Relaxed structures: P4/nmm LaOF(001) on Fd-3m Ge(100)

1 cell of LaOF(001) on 1 of Ge(100), with [100] along [011]; the film is strained by −1.4% and −1.4% in the plane and +1.2% along its normal. The learned potential PET-MAD placed the film on the substrate, for up to three pairs of terminations. DFT then relaxed up to 6 Å on each side of the interface, with the rest of the substrate held and the rest of the film rigid, and the same atoms of each slab alone.

The interface (8 F, 16 Ge, 2 H, 8 La and 8 O atoms), relaxed in r2SCAN+rVV10:
42
Lattice="4.0008 0 0 0 4.0008 0 0 0 60.48" pbc="T T F"
H 1.194 2.016 7.181
H 2.812 2.007 7.186
Ge 0.005 2.009 8.125
Ge 0.003 0.008 9.503
Ge 2.004 0.005 10.912
Ge 2.001 2.005 12.333
Ge 0 2 13.749
Ge 0 0 15.164
Ge 2 0 16.578
Ge 2 2 17.993
Ge 0 2 19.407
Ge 0 0 20.822
Ge 2 0 22.236
Ge 2 2 23.651
Ge 4 2 25.073
Ge 0.029 4 26.499
Ge 2.044 4 27.957
Ge 1.223 2 29.201
F 2.374 1.998 30.871
La 3.956 3.999 31.768
O 0.019 1.998 33.049
O 1.992 3.999 33.007
La 2.007 1.998 34.295
F 0.015 1.998 35.955
F 2.014 3.998 35.953
La 0.014 3.998 37.613
O 0.015 1.998 38.887
O 2.014 3.999 38.888
La 2.015 1.998 40.163
F 0.015 1.998 41.823
F 2.014 3.998 41.821
La 0.014 3.998 43.48
O 0.015 1.998 44.754
O 2.014 3.999 44.756
La 2.015 1.998 46.03
F 0.015 1.998 47.691
F 2.014 3.998 47.688
La 0.012 3.996 49.362
O 2.015 0.002 50.529
O 0.015 2.001 50.748
La 2.013 1.996 51.935
F 2.012 4 53.306

The strained slab of P4/nmm LaOF(001) alone (8 F, 8 La and 8 O atoms), relaxed in r2SCAN+rVV10:
24
Lattice="4.0008 0 0 0 4.0008 0 0 0 36" pbc="T T F"
F 0.155 1.997 6.537
La 0.053 3.997 7.896
O 2.048 3.997 9.068
O 0.045 1.997 9.299
La 2.046 1.997 10.47
F 0.046 1.997 12.132
F 2.046 3.998 12.13
La 0.045 3.998 13.79
O 0.047 1.998 15.064
O 2.046 3.999 15.066
La 2.046 1.998 16.34
F 0.046 1.997 18
F 2.046 3.998 17.998
La 0.045 3.998 19.658
O 0.047 1.998 20.932
O 2.046 3.999 20.933
La 2.046 1.998 22.208
F 0.046 1.997 23.868
F 2.046 3.998 23.866
La 0.044 3.996 25.539
O 2.046 0.002 26.707
O 0.046 2.001 26.925
La 2.045 1.996 28.112
F 2.043 4 29.483
